Relaxed crystal structures

Hg2P2Se6 (R-3), relaxed in HSE06+D3:
{"group": "R-3", "cell": {"a": 6.524, "c": 19.465}, "sites": [["Hg", "6c", 0, 0, 0.2228], ["P", "6c", 0, 0, 0.4429], ["Se", "18f", -0.0142, 0.3811, 0.255]]}

GaPSe3 (R-3), relaxed in HSE06+D3:
{"group": "R-3", "cell": {"a": 6.3, "c": 21.741}, "sites": [["Ga", "6c", 0, 0, 0.2189], ["P", "6c", 0, 0, 0.1109], ["Se", "18f", 0.0054, 0.3568, 0.2593]]}

Zn2P2Se6 (P-31c), relaxed in HSE06+D3:
{"group": "P-31c", "cell": {"a": 6.212, "c": 12.909}, "sites": [["Zn", "2a", 0, 0, 0.25], ["Zn", "2d", "2/3", "1/3", 0.25], ["P", "4f", "1/3", "2/3", 0.1649], ["Se", "12i", 0.3325, 0.3279, 0.1205]]}
